Relaxed surfaces of RbNb3Mo2O14 (P-3m1)

Miller indices refer to the conventional cell with roughly a = 5.6 Å, c = 11.8 Å. A slab's termination, or an adsorbate's site, needn't be the most stable one. Unless it was free, the lattice is the bulk crystal's, which may come from another functional.

A (0001) slab (4 Mo, 6 Nb, 28 O and 2 Rb atoms), relaxed in r2SCAN with the first 18 atoms held:
40
Lattice="5.6352 0 0 0 9.7604 0 0 0 28.7942" pbc="T T F"
Nb 2.818 1.627 12.388
Nb 0 6.507 12.388
O 1.396 0.806 13.26
O 4.239 0.806 13.26
O 2.818 3.268 13.26
O 1.421 5.686 13.26
O 4.214 5.686 13.26
O 0 8.148 13.26
Nb 0 0 14.397
Nb 2.818 4.88 14.397
O 0 1.612 15.535
O 1.421 4.074 15.535
O 4.214 4.074 15.535
O 2.818 6.493 15.535
O 1.396 8.954 15.535
O 4.239 8.954 15.535
Nb 0 3.253 16.406
Nb 2.818 8.134 16.406
O 0 3.105 8.677
O 2.818 8.286 8.654
Rb 0 0.043 8.855
Mo 0 3.262 10.385
Mo 2.818 8.119 10.376
O 0 4.957 10.921
O 1.33 7.32 10.906
O 4.305 7.32 10.906
O 2.818 0.03 10.964
O 1.436 2.375 10.954
O 4.199 2.375 10.954
O 1.381 2.505 17.84
O 4.254 2.505 17.84
O 0 4.85 17.83
O 1.488 7.32 17.888
O 4.148 7.32 17.888
O 2.818 9.683 17.873
Mo 2.818 1.619 18.409
Mo 0 6.521 18.419
Rb 2.818 4.837 19.939
O 2.818 1.775 20.118
O 0 6.354 20.14

A (0001) slab with OH added as an adsorbate (1 H, 4 Mo, 6 Nb, 29 O and 2 Rb atoms, net moment 1 μB), relaxed in r2SCAN with the first 29 atoms held:
42
Lattice="5.6352 0 0 0 9.7604 0 0 0 28.7942" pbc="T T F"
O 0 3.106 7.407
O 2.818 8.261 7.412
Rb 0 0.075 7.519
Mo 0 3.26 9.12
Mo 2.818 8.126 9.136
O 2.818 0.058 9.685
O 1.459 2.411 9.685
O 4.176 2.411 9.685
O 0 4.938 9.685
O 1.359 7.291 9.685
O 4.276 7.291 9.685
Nb 2.818 1.627 11.138
Nb 0 6.507 11.138
O 1.396 0.806 12.01
O 4.239 0.806 12.01
O 2.818 3.268 12.01
O 1.421 5.686 12.01
O 4.214 5.686 12.01
O 0 8.148 12.01
Nb 0 0 13.147
Nb 2.818 4.88 13.147
O 0 1.612 14.285
O 1.421 4.074 14.285
O 4.214 4.074 14.285
O 2.818 6.493 14.285
O 1.396 8.954 14.285
O 4.239 8.954 14.285
Nb 0 3.253 15.156
Nb 2.818 8.134 15.156
O 1.333 2.466 16.637
O 4.269 2.503 16.637
O 0.012 4.84 16.568
O 4.166 7.341 16.608
O 1.466 7.356 16.607
O 2.83 9.729 16.604
Mo 2.811 1.631 17.189
H 2.857 4.976 17.158
Mo 0.003 6.522 17.17
O 2.857 4.602 18.062
O 2.808 1.68 18.91
O 0.009 6.401 18.879
Rb 0.019 3.45 19.092

A (0001) slab (4 Mo, 6 Nb, 28 O and 2 Rb atoms), relaxed in r2SCAN with the first 29 atoms held:
40
Lattice="5.6352 0 0 0 9.7604 0 0 0 28.7942" pbc="T T F"
O 0 3.106 7.407
O 2.818 8.261 7.412
Rb 0 0.075 7.519
Mo 0 3.26 9.12
Mo 2.818 8.126 9.136
O 2.818 0.058 9.685
O 1.459 2.411 9.685
O 4.176 2.411 9.685
O 0 4.938 9.685
O 1.359 7.291 9.685
O 4.276 7.291 9.685
Nb 2.818 1.627 11.138
Nb 0 6.507 11.138
O 1.396 0.806 12.01
O 4.239 0.806 12.01
O 2.818 3.268 12.01
O 1.421 5.686 12.01
O 4.214 5.686 12.01
O 0 8.148 12.01
Nb 0 0 13.147
Nb 2.818 4.88 13.147
O 0 1.612 14.285
O 1.421 4.074 14.285
O 4.214 4.074 14.285
O 2.818 6.493 14.285
O 1.396 8.954 14.285
O 4.239 8.954 14.285
Nb 0 3.253 15.156
Nb 2.818 8.134 15.156
O 1.38 2.503 16.59
O 4.251 2.498 16.587
O 5.63 4.842 16.585
O 1.498 7.306 16.64
O 4.159 7.325 16.632
O 2.812 9.678 16.624
Mo 2.815 1.616 17.158
Mo 0.004 6.516 17.168
Rb 2.824 4.836 18.709
O 2.817 1.776 18.867
O 5.634 6.352 18.89
